Relaxed point defects in GaAlTe2 (Cm)

Each is one defect in a periodic cell, named by the atoms that it adds and removes. Nearby atoms may have rearranged, and its site needn't be the most stable one. Unless it was free, the lattice is the bulk crystal's, which may come from another functional.

One Ga vacancy (Al12Ga11Te24, charge +1), relaxed in r2SCAN+rVV10:
47
Lattice="-8.8985 6.1354 0.0342 -2.9139 4.0903 10.2316 8.8985 10.2257 -0.0342" pbc="T T T"
Ga -0.162 4.047 0.027
Ga -0.013 8.199 0.007
Ga 8.757 10.214 0.034
Ga -0.015 12.234 0.018
Te 5.074 8.19 0.846
Te 5.074 12.305 0.838
Te 1.38 6.086 0.869
Te -3.806 6.198 0.857
Te 1.513 10.226 0.926
Te -3.835 10.252 0.854
Te 1.423 14.342 0.886
Te -7.545 8.177 0.985
Al -2.159 8.232 1.283
Al 6.641 10.294 1.347
Al -2.167 12.284 1.259
Al -2.264 4.084 1.385
Ga 0.477 6.152 3.41
Ga 0.503 10.242 3.423
Ga 0.479 14.308 3.412
Ga -8.461 8.23 3.508
Te -1.256 12.275 3.746
Te -1.267 4.138 3.839
Te -1.242 8.212 3.771
Te -1.219 16.368 3.827
Te -4.915 6.127 4.609
Te 3.97 8.182 4.726
Te -4.878 10.272 4.727
Te 4.045 12.211 4.704
Al 2.362 14.275 5.049
Al -6.545 8.204 5.112
Al 2.284 10.239 5.141
Al -6.624 12.27 5.158
Al -4.99 6.107 7.314
Al -4.009 10.262 7.267
Al 4.867 12.164 7.262
Al -4.042 14.302 7.284
Te 1.104 10.22 7.546
Te -2.819 7.935 7.637
Te -7.802 12.238 7.559
Te -2.324 12.277 7.632
Te 1.704 14.53 7.596
Te -2.312 16.307 7.647
Te -2.854 4.268 7.679
Te -7.162 7.914 7.661
Ga -6.248 14.295 8.439
Ga -6.153 10.303 8.455
Ga 2.725 12.187 8.451

One Ga vacancy (Al12Ga11Te24, charge -1), relaxed in r2SCAN+rVV10:
47
Lattice="-8.8985 6.1354 0.0342 -2.9139 4.0903 10.2316 8.8985 10.2257 -0.0342" pbc="T T T"
Ga -0.066 4.156 0.021
Ga -0.081 12.203 0.049
Ga 0.004 8.201 0.085
Te 5.483 8.421 0.835
Te 5.488 12.081 0.819
Te 0.93 1.815 0.887
Te 1.527 6.14 0.938
Te -3.926 6.18 0.891
Te -3.919 10.214 0.907
Te 0.92 14.572 0.855
Te 1.537 10.255 0.958
Al -2.205 4.169 1.21
Al -2.193 8.188 1.248
Al 7.646 10.243 1.16
Al -2.215 12.235 1.248
Ga 0.428 6.121 3.42
Ga 0.44 10.241 3.438
Ga -8.524 8.25 3.519
Ga 0.421 14.278 3.451
Te -1.389 4.156 3.725
Te -1.302 8.185 3.742
Te -1.355 12.239 3.757
Te -1.292 16.364 3.861
Te -5.012 6.149 4.709
Te 3.9 8.171 4.746
Te 3.953 12.228 4.671
Te -4.992 10.231 4.807
Al 2.259 14.269 5.096
Al -6.702 8.186 5.188
Al 2.219 10.24 5.158
Al -6.704 12.27 5.185
Al -4.002 6.03 7.209
Al 4.906 12.3 7.191
Al -4.106 10.199 7.327
Al -4.106 14.292 7.309
Te 1.195 14.304 7.545
Te -2.38 4.048 7.58
Te -2.432 8.165 7.62
Te 1.167 10.265 7.618
Te -7.797 12.274 7.616
Te -7.751 8.132 7.651
Te -2.446 12.242 7.661
Te -2.428 16.3 7.655
Ga -6.121 6.115 8.444
Ga 2.782 12.295 8.427
Ga -6.275 10.226 8.513
Ga -6.259 14.311 8.519

One Ga vacancy (Al12Ga11Te24, charge -3), relaxed in r2SCAN+rVV10:
47
Lattice="-8.8985 6.1354 0.0342 -2.9139 4.0903 10.2316 8.8985 10.2257 -0.0342" pbc="T T T"
Ga 0.032 8.177 0.014
Ga 0.061 12.283 0.024
Te 1.468 6.093 0.874
Te -3.795 6.167 0.871
Te -7.442 8.189 0.898
Te 5.133 8.21 0.853
Te 1.543 10.214 0.916
Te -3.774 10.255 0.879
Te 1.488 14.365 0.89
Te 4.98 12.304 0.973
Al -2.209 4.006 1.187
Al -2.124 8.179 1.208
Al 6.712 10.376 1.153
Al -2.102 12.309 1.208
Ga 0.472 6.106 3.372
Ga -8.387 8.198 3.446
Ga 0.489 10.222 3.409
Ga 0.529 14.349 3.414
Te -1.274 4.095 3.688
Te -1.26 8.181 3.71
Te -1.251 12.278 3.708
Te -1.256 16.37 3.696
Te 3.912 8.178 4.748
Te -4.962 10.229 4.768
Te 3.95 12.259 4.773
Te -4.919 6.117 4.902
Al -6.617 8.109 5.197
Al 2.242 10.258 5.156
Al -6.677 12.244 5.156
Al 2.279 14.358 5.175
Al -4.021 10.181 7.296
Al 4.893 12.292 7.29
Al -4.074 14.301 7.305
Te -2.41 4.065 7.575
Te -7.542 8.082 7.646
Te -2.489 8.121 7.557
Te 1.144 10.232 7.582
Te -7.78 12.261 7.584
Te -2.397 12.272 7.604
Te 1.277 14.359 7.593
Te -2.392 16.31 7.612
Al -5.115 6.12 8.012
Ga 2.705 12.3 8.433
Ga -6.201 10.216 8.455
Ga -6.256 14.3 8.463
Ga -2.998 4.127 10.119
Ga -3.018 8.117 10.118

One Ga vacancy (Al12Ga11Te24, charge -2, atomic moments summing to 0.5 μB), relaxed in r2SCAN+rVV10:
47
Lattice="-8.8985 6.1354 0.0342 -2.9139 4.0903 10.2316 8.8985 10.2257 -0.0342" pbc="T T T"
Ga -0.071 4.084 0.02
Ga 0.04 8.174 0.031
Ga 8.84 10.221 -0.02
Ga 0.05 12.279 0.023
Te 5.09 12.308 0.84
Te 1.514 6.109 0.9
Te -3.809 6.177 0.883
Te -7.429 8.192 0.937
Te 5.112 8.209 0.856
Te 1.545 10.223 0.914
Te -3.776 10.25 0.872
Te 1.528 14.344 0.876
Al -2.123 8.181 1.222
Al 6.725 10.333 1.222
Al -2.117 12.308 1.206
Al -2.192 4.055 1.263
Ga 0.477 6.12 3.401
Ga 0.486 10.222 3.404
Ga 0.516 14.315 3.394
Ga -8.423 8.212 3.458
Te -1.261 8.185 3.726
Te -1.259 12.271 3.704
Te -1.283 4.112 3.763
Te -1.24 16.349 3.75
Te 3.925 8.174 4.748
Te 3.981 12.216 4.731
Te -4.95 6.129 4.795
Te -4.931 10.256 4.767
Al -6.623 8.176 5.148
Al 2.239 10.237 5.146
Al 2.301 14.294 5.102
Al -6.669 12.254 5.174
Al -4.047 10.23 7.306
Al 4.856 12.226 7.272
Al -4.059 14.305 7.302
Te -2.709 4.2 7.625
Al -5.095 6.121 7.628
Te -7.408 8.034 7.641
Te -2.731 8.014 7.627
Te 1.105 10.206 7.565
Te -7.81 12.264 7.588
Te -2.366 12.272 7.617
Te 1.464 14.426 7.581
Te -2.357 16.317 7.616
Ga 2.698 12.233 8.448
Ga -6.206 10.264 8.478
Ga -6.251 14.297 8.46

One Al vacancy (Al11Ga12Te24, charge +1), relaxed in r2SCAN+rVV10:
47
Lattice="-8.8985 6.1354 0.0342 -2.9139 4.0903 10.2316 8.8985 10.2257 -0.0342" pbc="T T T"
Ga 0.032 4.078 0.002
Ga 0.063 8.207 0.012
Ga -8.853 6.14 0.144
Ga 0.431 12.262 0.45
Te 1.516 6.132 0.888
Te -3.725 6.216 0.865
Te 5.195 8.16 0.895
Te 1.797 10.047 0.938
Te -3.841 10.284 0.908
Te 5.137 12.32 0.856
Te 1.77 14.479 0.943
Te -7.361 8.212 0.976
Al -2.114 4.146 1.229
Al -2.15 8.334 1.206
Al 6.728 10.225 1.269
Te -1.159 12.263 2.658
Ga 0.45 6.147 3.391
Ga 0.503 10.222 3.361
Ga 0.471 14.297 3.366
Ga -8.47 8.198 3.472
Te -1.313 4.116 3.737
Te -1.275 8.228 3.699
Te -1.283 16.337 3.795
Te -5.041 6.085 4.741
Te -4.985 10.215 4.733
Te 3.868 8.207 4.778
Te 3.925 12.239 4.794
Al -6.688 8.176 5.169
Al 2.178 10.259 5.193
Al -6.695 12.259 5.159
Al 2.182 14.252 5.173
Al -4.119 10.185 7.249
Al -4.137 6.095 7.257
Al 4.694 12.249 7.353
Al -4.248 14.254 7.363
Te -2.461 8.129 7.585
Te -7.794 8.176 7.604
Te 1.075 10.235 7.603
Te -7.843 12.229 7.572
Te -2.489 12.265 7.56
Te 1.083 14.326 7.592
Te -2.51 4.036 7.677
Te -2.658 16.305 7.97
Ga -6.275 6.146 8.496
Ga -6.275 10.237 8.472
Ga 2.548 12.285 8.571
Ga -6.389 14.283 8.597

One Al vacancy (Al11Ga12Te24, charge -1), relaxed in r2SCAN+rVV10:
47
Lattice="-8.8985 6.1354 0.0342 -2.9139 4.0903 10.2316 8.8985 10.2257 -0.0342" pbc="T T T"
Ga 0.042 12.249 0.026
Ga -0.109 4.056 0.146
Ga -0.04 8.146 0.069
Te 5.268 12.324 0.71
Te 5.121 8.226 0.834
Te 1.468 6.096 0.903
Te -3.915 6.225 0.91
Te 1.507 10.178 0.915
Te -3.826 10.289 0.898
Te -7.465 8.176 0.981
Te 1.562 14.251 0.955
Al 6.866 10.218 1.177
Al -2.118 12.304 1.224
Al -2.192 8.215 1.278
Al -2.205 4.223 1.384
Ga 0.424 6.13 3.423
Ga 0.466 10.217 3.414
Ga -8.515 8.212 3.479
Ga 0.503 14.281 3.454
Te -1.289 12.255 3.731
Te -1.291 16.326 3.741
Te -1.301 8.198 3.779
Te -1.36 4.136 3.857
Te -5.007 6.203 4.587
Te 3.909 8.159 4.747
Te 4.018 12.232 4.7
Te -5.021 10.238 4.796
Al 2.399 14.376 5.046
Al -6.679 8.134 5.11
Al 2.258 10.259 5.123
Al -6.717 12.279 5.188
Al 4.987 12.207 7.224
Al -4.097 14.21 7.305
Al -4.264 10.125 7.351
Te -2.418 4.024 7.614
Te -7.769 8.2 7.583
Te 1.163 10.305 7.563
Te -7.908 12.39 7.589
Te 1.615 14.527 7.588
Te -2.369 16.184 7.619
Te -2.485 12.094 7.651
Te -3.387 7.634 7.78
Ga -5.874 6.509 8.369
Ga -6.407 10.355 8.508
Ga 2.849 12.261 8.462
Ga -6.265 14.34 8.492
Ga -2.849 20.355 10.173

One Al vacancy (Al11Ga12Te24, charge -3), relaxed in r2SCAN+rVV10:
47
Lattice="-8.8985 6.1354 0.0342 -2.9139 4.0903 10.2316 8.8985 10.2257 -0.0342" pbc="T T T"
Ga 0.004 12.288 0.043
Ga -0.018 8.168 0.05
Te 1.453 6.114 0.939
Te -3.843 6.161 0.896
Te -7.46 8.185 0.943
Te 5.086 8.223 0.868
Te 1.481 10.22 0.938
Te -3.82 10.257 0.911
Te 5.039 12.298 0.9
Te 1.484 14.332 0.92
Al -2.212 4.041 1.235
Al -2.176 8.174 1.244
Al 6.721 10.339 1.189
Al -2.156 12.317 1.233
Ga 0.419 6.106 3.432
Ga 0.434 10.228 3.435
Ga 0.483 14.33 3.437
Ga -8.429 8.2 3.479
Te -1.328 4.09 3.745
Te -1.311 8.182 3.748
Te -1.311 12.278 3.736
Te -1.292 16.361 3.732
Te -4.997 6.123 4.827
Te 3.868 8.171 4.772
Te -5.009 10.226 4.801
Te 3.905 12.262 4.773
Al -6.673 8.11 5.227
Al 2.2 10.256 5.174
Al -6.722 12.241 5.206
Al 2.235 14.361 5.186
Al -4.087 10.155 7.335
Al 4.834 12.306 7.301
Al -4.124 14.298 7.333
Te -2.491 4.091 7.612
Te -7.67 8.111 7.642
Te -2.557 8.098 7.618
Te 1.104 10.229 7.599
Te -7.824 12.266 7.63
Te -2.467 12.254 7.64
Te 1.171 14.335 7.574
Te -2.454 16.318 7.631
Ga -5.21 6.104 7.978
Ga 2.642 12.325 8.438
Ga -6.273 10.187 8.476
Ga -6.301 14.304 8.494
Ga 5.923 14.305 10.144
Ga -3.004 8.158 10.194

One Al vacancy (Al11Ga12Te24, charge -2, atomic moments summing to 0.6 μB), relaxed in r2SCAN+rVV10:
47
Lattice="-8.8985 6.1354 0.0342 -2.9139 4.0903 10.2316 8.8985 10.2257 -0.0342" pbc="T T T"
Ga 0.007 12.285 0.047
Ga -0.033 16.32 0.038
Ga -0.061 4.108 0.066
Ga -0.002 8.173 0.066
Te 5.2 12.299 0.705
Te -3.851 6.173 0.913
Te 5.074 8.222 0.872
Te 1.498 10.231 0.938
Te -3.818 10.255 0.904
Te 1.531 14.305 0.915
Te 1.5 6.136 0.953
Te -7.452 8.187 0.97
Al 6.748 10.291 1.239
Al -2.161 12.315 1.228
Al -2.187 4.094 1.297
Al -2.169 8.182 1.251
Ga 0.424 6.122 3.443
Ga 0.433 10.225 3.427
Ga 0.47 14.308 3.415
Ga -8.466 8.213 3.483
Te -1.315 12.271 3.728
Te -1.334 4.109 3.803
Te -1.314 8.186 3.759
Te -1.287 16.351 3.777
Te 3.925 12.231 4.736
Te -5.02 6.127 4.796
Te 3.88 8.167 4.771
Te -4.994 10.242 4.795
Al 2.245 14.314 5.125
Al -6.677 8.153 5.175
Al 2.197 10.238 5.161
Al -6.719 12.25 5.211
Al -4.118 10.207 7.338
Al 4.804 12.24 7.282
Al -4.112 14.293 7.328
Te -7.584 8.087 7.631
Te 1.067 10.2 7.583
Te -7.856 12.271 7.627
Te -2.436 12.25 7.649
Te 1.316 14.382 7.578
Te -2.427 16.314 7.637
Te -2.736 4.184 7.66
Te -2.787 8.009 7.683
Ga -5.263 6.127 7.774
Ga -6.284 10.239 8.501
Ga 2.636 12.255 8.455
Ga -6.296 14.298 8.493

One Te vacancy (Al12Ga12Te23, charge +2), relaxed in r2SCAN+rVV10:
47
Lattice="-8.8985 6.1354 0.0342 -2.9139 4.0903 10.2316 8.8985 10.2257 -0.0342" pbc="T T T"
Ga -0.075 4.067 0.018
Ga 8.849 10.214 -0.012
Ga -0.006 8.196 0.064
Te -3.935 6.212 0.912
Te 5.021 8.221 0.85
Te -3.901 10.235 0.903
Te 1.475 10.243 0.914
Te 4.997 12.274 0.872
Te 1.444 14.306 0.896
Te 1.432 6.108 0.963
Te -7.477 8.187 0.982
Al -2.263 4.095 1.233
Al -2.182 8.208 1.244
Al 6.709 10.251 1.219
Al -2.205 12.316 1.229
Ga 0.256 6.127 3.423
Ga 0.443 10.25 3.406
Ga 0.429 14.319 3.395
Ga -8.51 8.179 3.472
Te -1.391 4.081 3.735
Te -1.324 12.269 3.715
Te -1.328 16.353 3.748
Te -1.337 8.222 3.757
Al -6.458 12.255 4.603
Te 4.003 8.223 4.703
Te 3.924 12.286 4.729
Te -5.008 6.126 4.773
Te -4.904 10.139 4.754
Al 2.229 10.249 5.123
Al 2.186 14.306 5.128
Al -6.717 8.154 5.187
Al 4.83 12.284 7.238
Al -3.949 14.245 7.237
Al -4.104 6.077 7.284
Al -3.965 10.215 7.253
Te -2.382 4.083 7.623
Te -2.401 8.099 7.624
Te 1.222 10.179 7.598
Te -2.322 12.215 7.647
Te 1.079 14.318 7.562
Te -2.393 16.36 7.589
Te -7.708 8.22 7.668
Ga -6.243 6.063 8.533
Ga 2.68 12.358 8.476
Ga -5.894 14.708 8.722
Ga -5.91 9.82 8.751
Ga -2.955 16.35 10.221

One Te vacancy (Al12Ga12Te23, charge -2), loosely relaxed in r2SCAN+rVV10:
47
Lattice="-8.8985 6.1354 0.0342 -2.9139 4.0903 10.2316 8.8985 10.2257 -0.0342" pbc="T T T"
Ga 0.021 4.081 0.022
Ga 0.125 8.231 0.038
Ga 0.235 12.252 0.061
Ga 0.08 16.306 0.064
Te 5.109 12.288 0.841
Te 1.553 6.103 0.91
Te -3.749 6.211 0.895
Te -7.356 8.202 0.943
Te 1.723 10.144 0.941
Te 1.704 14.382 0.93
Te 5.365 8.049 0.976
Te -3.529 10.395 1.005
Al -2.137 4.112 1.213
Al -2.043 8.231 1.229
Al 6.802 10.235 1.203
Al -1.501 12.28 1.82
Ga 0.022 10.581 3.233
Ga 0.013 13.975 3.248
Ga 0.456 6.12 3.405
Ga -8.454 8.191 3.427
Te -1.302 4.093 3.711
Te -1.261 8.133 3.728
Te -1.285 16.423 3.728
Te -5.15 6.033 4.746
Te 3.752 8.276 4.73
Te 3.782 12.272 4.727
Te -4.978 10.231 4.774
Al 1.889 10.329 5.008
Al 1.886 14.207 5.021
Al -6.693 8.181 5.15
Al -6.698 12.28 5.192
Al -4.16 6.056 7.232
Al 4.754 12.215 7.21
Al -4.133 14.35 7.241
Al -4.097 10.207 7.287
Te -2.462 12.272 7.53
Te -2.474 4.04 7.593
Te -2.487 8.11 7.584
Te -7.771 8.194 7.599
Te 1.082 10.222 7.626
Te 1.114 14.246 7.646
Te -2.412 16.336 7.567
Te -7.723 12.315 7.667
Ga -6.282 6.1 8.477
Ga -6.237 10.233 8.506
Ga 2.684 12.205 8.553
Ga -6.195 14.424 8.587

One Te vacancy (Al12Ga12Te23, charge -4), loosely relaxed in r2SCAN+rVV10:
47
Lattice="-8.8985 6.1354 0.0342 -2.9139 4.0903 10.2316 8.8985 10.2257 -0.0342" pbc="T T T"
Ga 0.135 4.138 -0.001
Ga -8.797 6.179 0.062
Ga -0.072 12.246 0.064
Te 5.151 8.288 0.836
Te 5.212 12.373 0.832
Te -3.715 6.196 0.941
Te 1.601 6.205 0.861
Te -7.268 8.198 0.939
Te 1.518 10.257 0.91
Te 1.538 14.296 0.863
Te -3.77 10.306 0.963
Al -2.025 4.223 1.198
Al 6.836 10.289 1.177
Al -2.128 8.301 1.268
Al -2.175 12.279 1.327
Ga -8.326 8.217 3.443
Ga 0.552 14.335 3.393
Ga 0.703 6.136 3.498
Ga 0.548 10.261 3.459
Te -1.198 4.092 3.703
Te -1.151 8.183 3.748
Te -1.19 16.395 3.717
Te -1.196 12.335 3.803
Te 3.944 8.158 4.595
Te -4.901 6.18 4.796
Te -4.857 10.231 4.801
Te 3.988 12.299 4.755
Al 2.309 14.358 5.138
Al -6.575 8.28 5.197
Al 2.33 10.176 5.174
Al -6.663 12.259 5.549
Al -3.987 6.183 7.317
Al 4.823 12.257 7.309
Al -4.195 10.158 7.449
Al -5.028 13.87 7.423
Te 1.161 14.441 7.539
Te -2.348 4.076 7.61
Te -2.287 8.177 7.6
Te -7.735 8.284 7.586
Te 1.438 10.106 7.629
Te -2.584 12.3 7.587
Te -2.915 16.058 7.663
Ga -7.574 12.965 7.908
Ga -6.197 6.271 8.438
Ga -6.468 10.754 8.352
Ga 2.632 12.334 8.4
Ga -2.932 12.273 10.214

One Te vacancy (Al12Ga12Te23, charge +1, atomic moments summing to 0.3 μB), relaxed in r2SCAN+rVV10:
47
Lattice="-8.8985 6.1354 0.0342 -2.9139 4.0903 10.2316 8.8985 10.2257 -0.0342" pbc="T T T"
Ga -0.028 4.116 0.044
Ga 8.861 10.22 -0.019
Ga -0.021 12.251 0.005
Ga 0.03 8.152 0.071
Te 5.039 8.205 0.839
Te -3.9 6.207 0.869
Te -3.851 10.208 0.851
Te 1.492 10.231 0.91
Te 5.034 12.302 0.859
Te 1.463 14.312 0.894
Te 1.499 6.113 1.018
Te -7.456 8.187 0.958
Al -2.207 4.122 1.229
Al -2.142 8.187 1.243
Al 6.716 10.248 1.197
Al -2.182 12.297 1.211
Ga -8.504 8.2 3.449
Ga 0.442 10.235 3.405
Ga 0.421 14.314 3.386
Ga 0.41 6.132 3.542
Te -1.361 4.11 3.737
Te -1.325 12.262 3.71
Te -1.324 16.361 3.727
Te -1.319 8.202 3.752
Te 3.96 8.177 4.669
Te -4.975 10.221 4.737
Te 3.916 12.282 4.722
Te -5.012 6.141 4.766
Al 2.243 10.218 5.107
Al 2.187 14.312 5.116
Al -6.707 8.193 5.159
Al -6.631 12.293 5.294
Al -3.994 10.217 7.189
Al 4.82 12.266 7.23
Al -3.983 14.231 7.171
Al -4.103 6.109 7.276
Te -2.412 4.085 7.612
Te -2.41 8.127 7.634
Te -7.745 8.229 7.628
Te 1.188 10.16 7.566
Te -2.345 12.208 7.642
Te 1.102 14.318 7.56
Te -2.42 16.34 7.597
Ga -6.243 6.106 8.514
Ga 2.67 12.311 8.464
Ga -6.003 9.958 8.628
Ga -6.015 14.503 8.567

One Te vacancy (Al12Ga12Te23, charge -1, atomic moments summing to 0.5 μB), relaxed in r2SCAN+rVV10:
47
Lattice="-8.8985 6.1354 0.0342 -2.9139 4.0903 10.2316 8.8985 10.2257 -0.0342" pbc="T T T"
Ga 0.014 4.077 0.014
Ga 0.098 8.214 0.013
Ga -8.819 6.105 0.081
Te 1.534 6.111 0.908
Te -3.766 6.208 0.911
Te 1.684 10.156 0.935
Te 5.111 12.273 0.868
Te 1.667 14.36 0.927
Te 5.348 8.055 0.995
Te -7.355 8.206 0.952
Te -3.551 10.393 1.012
Al -2.142 4.113 1.214
Al -2.059 8.228 1.225
Al 6.811 10.234 1.202
Al -1.554 12.278 1.67
Ga 0.162 10.618 3.24
Ga 0.163 13.936 3.248
Ga 0.435 6.149 3.397
Ga -8.464 8.178 3.428
Te -1.315 4.094 3.711
Te -1.251 8.241 3.719
Te -1.25 16.32 3.717
Te -5.175 6.034 4.748
Te 3.724 8.274 4.726
Te 3.833 12.264 4.749
Te -5.01 10.238 4.775
Al 1.951 10.353 5.072
Al 1.953 14.175 5.083
Al -6.719 8.186 5.169
Al -6.733 12.281 5.202
Al -4.171 6.058 7.24
Al 4.782 12.216 7.242
Al -4.146 14.354 7.237
Al -4.117 10.205 7.285
Te -2.477 12.275 7.52
Te -2.388 16.325 7.523
Te -2.464 4.05 7.592
Te -2.498 8.113 7.576
Te -7.787 8.188 7.622
Te 1.067 10.234 7.632
Te -7.74 12.321 7.684
Te 1.119 14.236 7.657
Ga -6.287 6.106 8.498
Ga -6.25 10.236 8.518
Ga 2.692 12.192 8.563
Ga -6.209 14.422 8.583
Ga -2.682 16.339 10.207

One Te vacancy (Al12Ga12Te23, charge -3, atomic moments summing to 0.5 μB), loosely relaxed in r2SCAN+rVV10:
47
Lattice="-8.8985 6.1354 0.0342 -2.9139 4.0903 10.2316 8.8985 10.2257 -0.0342" pbc="T T T"
Ga -8.818 6.162 0.05
Ga 0.159 4.143 0.051
Ga 0.029 8.142 0.067
Ga -0.067 12.241 0.055
Te 5.134 8.263 0.812
Te -3.724 10.206 0.806
Te 5.205 12.364 0.829
Te -3.737 6.168 0.913
Te -7.276 8.172 0.935
Te 1.515 10.255 0.919
Te 1.528 14.286 0.854
Te 1.639 6.177 1.014
Al -2.027 4.206 1.202
Al 6.82 10.272 1.17
Al -2.104 8.219 1.288
Al -2.19 12.253 1.275
Ga -8.331 8.206 3.432
Ga 0.529 14.327 3.381
Ga 0.52 10.282 3.451
Ga 0.633 6.17 3.63
Te -1.19 4.102 3.721
Te -1.202 16.397 3.707
Te -1.197 8.207 3.79
Te -1.247 12.328 3.771
Te 3.988 8.212 4.537
Te 3.998 12.329 4.726
Te -4.899 6.193 4.793
Te -4.888 10.277 4.807
Al 2.341 10.22 5.12
Al 2.295 14.367 5.126
Al -6.586 8.274 5.184
Al -6.541 12.353 5.57
Al -3.981 6.192 7.319
Al 4.831 12.278 7.278
Al -4.993 14.031 7.366
Al -4.19 10.143 7.46
Te 1.158 14.426 7.536
Te -2.341 4.082 7.604
Te -7.765 8.244 7.57
Te -2.277 8.194 7.636
Te 1.477 10.105 7.585
Te -2.919 16.061 7.644
Te -2.64 12.311 7.657
Ga -7.56 13.003 8.008
Ga -6.494 10.642 8.322
Ga -6.194 6.257 8.439
Ga 2.653 12.344 8.39

One interstitial Ga atom (Al12Ga13Te24, charge +3), relaxed in r2SCAN+rVV10:
49
Lattice="-8.8985 6.1354 0.0342 -2.9139 4.0903 10.2316 8.8985 10.2257 -0.0342" pbc="T T T"
Ga -0.059 3.884 0.002
Ga -0.151 8.2 0.037
Te 5.453 8.236 0.725
Te -3.884 6.164 0.925
Te -3.864 10.304 0.873
Te 5.072 12.333 0.862
Te 1.556 14.354 0.918
Te -7.322 8.196 0.993
Te 1.41 6.232 1.078
Te 1.41 10.174 1.07
Al -2.185 4.175 1.309
Al -2.271 8.206 1.309
Al 6.881 10.463 1.259
Al -2.046 12.122 1.326
Ga 3.065 8.182 1.885
Ga 0.48 14.361 3.421
Ga -8.402 8.206 3.494
Ga 0.279 6.148 3.591
Ga 0.288 10.232 3.586
Te -1.344 4.048 3.784
Te -1.441 8.204 3.822
Te -1.33 12.355 3.81
Te -1.267 16.395 3.781
Te 3.751 8.183 4.643
Te 3.914 12.266 4.687
Te -4.933 6.161 4.77
Te -4.969 10.263 4.796
Al 2.257 14.361 5.131
Al -6.638 8.194 5.211
Al 2.156 10.312 5.172
Al -6.755 12.2 5.24
Al 4.882 12.29 7.176
Al -4.064 6.13 7.287
Al -4.106 10.208 7.327
Al -4.07 14.311 7.374
Te -2.375 4.092 7.607
Te -7.774 8.195 7.624
Te 1.086 10.271 7.603
Te 1.129 14.372 7.564
Te -2.38 16.337 7.597
Te -2.39 8.185 7.653
Te -7.802 12.277 7.672
Te -2.429 12.263 7.661
Ga 2.665 12.327 8.263
Ga -6.218 6.181 8.498
Ga -6.257 10.227 8.536
Ga -6.314 14.345 8.453
Ga -2.882 16.548 10.202
Ga -11.741 10.256 10.264

One interstitial Ga atom (Al12Ga13Te24, charge -1), loosely relaxed in r2SCAN+rVV10:
49
Lattice="-8.8985 6.1354 0.0342 -2.9139 4.0903 10.2316 8.8985 10.2257 -0.0342" pbc="T T T"
Ga 0.132 4.079 0.037
Ga 0.067 8.129 0.058
Ga 0.149 12.176 0.052
Te -3.771 6.098 0.912
Te 1.602 6.137 0.945
Te 5.028 8.131 0.881
Te -3.769 10.228 0.907
Te 5.036 12.251 0.879
Te 1.599 10.117 0.964
Te -7.186 8.2 1.076
Te 1.667 14.225 1.065
Al -2.087 4.02 1.162
Al -2.111 8.154 1.217
Al 6.75 10.189 1.167
Al -2.075 12.285 1.156
Ga 0.459 6.086 3.403
Ga -8.421 8.163 3.439
Ga 0.444 10.188 3.409
Ga 0.46 14.256 3.437
Te -1.296 4.047 3.687
Te -1.293 8.133 3.727
Te -1.315 12.233 3.698
Te -1.27 16.337 3.677
Te 3.88 8.159 4.744
Te -5.011 10.184 4.785
Te 3.876 12.252 4.819
Te -5.035 6.108 4.853
Al -6.727 8.14 5.217
Al 2.178 10.216 5.153
Al -6.701 12.235 5.188
Al 2.174 14.282 5.195
Al -4.127 10.162 7.302
Al -4.135 14.263 7.304
Al 4.777 12.184 7.44
Te -2.427 4.03 7.53
Al -4.127 6.107 7.452
Te -7.877 8.191 7.635
Te -2.431 8.161 7.569
Te 1.004 10.141 7.561
Te -7.796 12.227 7.628
Te -2.485 12.207 7.621
Te 0.981 14.279 7.601
Te -2.434 16.238 7.578
Ga 2.508 12.217 8.438
Ga 2.522 16.325 8.45
Ga -6.275 10.175 8.515
Ga -6.293 14.302 8.501
Ga -3.451 5.466 9.919
Ga -3.476 18.972 9.914

One interstitial Ga atom (Al12Ga13Te24, charge -3), loosely relaxed in r2SCAN+rVV10:
49
Lattice="-8.8985 6.1354 0.0342 -2.9139 4.0903 10.2316 8.8985 10.2257 -0.0342" pbc="T T T"
Ga 0.057 4.074 0.021
Ga -8.787 6.108 0.043
Ga 0.128 12.305 0.023
Ga 0.045 8.29 0.083
Al -2.255 12.383 0.734
Te 5.139 12.273 0.762
Te 1.685 14.332 0.848
Te -3.714 6.177 0.906
Te 1.504 6.169 0.894
Te -7.268 8.218 0.906
Te -3.843 10.222 0.939
Al 6.769 10.152 1.045
Te 1.612 10.257 1.001
Al -2.107 4.072 1.18
Te 4.976 8.245 1.22
Al -2.086 8.287 1.301
Ga 0.494 14.245 3.331
Ga 0.455 6.145 3.384
Ga -8.353 8.172 3.394
Te -1.289 12.277 3.516
Te -1.161 16.358 3.642
Te -1.25 4.06 3.678
Ga 0.64 10.379 3.665
Te -1.203 8.237 3.795
Te 4.065 12.293 4.381
Te -4.963 6.102 4.707
Te 3.828 8.112 4.81
Te -4.975 10.229 4.795
Al 2.292 14.207 5.006
Al -6.637 8.155 5.16
Al -6.753 12.223 5.204
Al 2.418 10.31 5.583
Al 4.747 12.007 6.925
Al -4.143 5.992 7.25
Al -4.15 10.272 7.333
Te 1.099 14.122 7.358
Al -4.361 14.608 7.383
Te -2.492 3.948 7.518
Te -8.062 11.974 7.524
Te -7.78 8.067 7.553
Te -2.578 8.115 7.588
Te 0.638 9.902 7.623
Te -2.254 16.301 7.553
Te -2.624 12.4 7.656
Ga 3.193 10.607 8.28
Ga 2.593 16.141 8.364
Ga -6.335 10.154 8.468
Ga -6.565 14.033 8.46
Ga 3.294 13.257 8.879
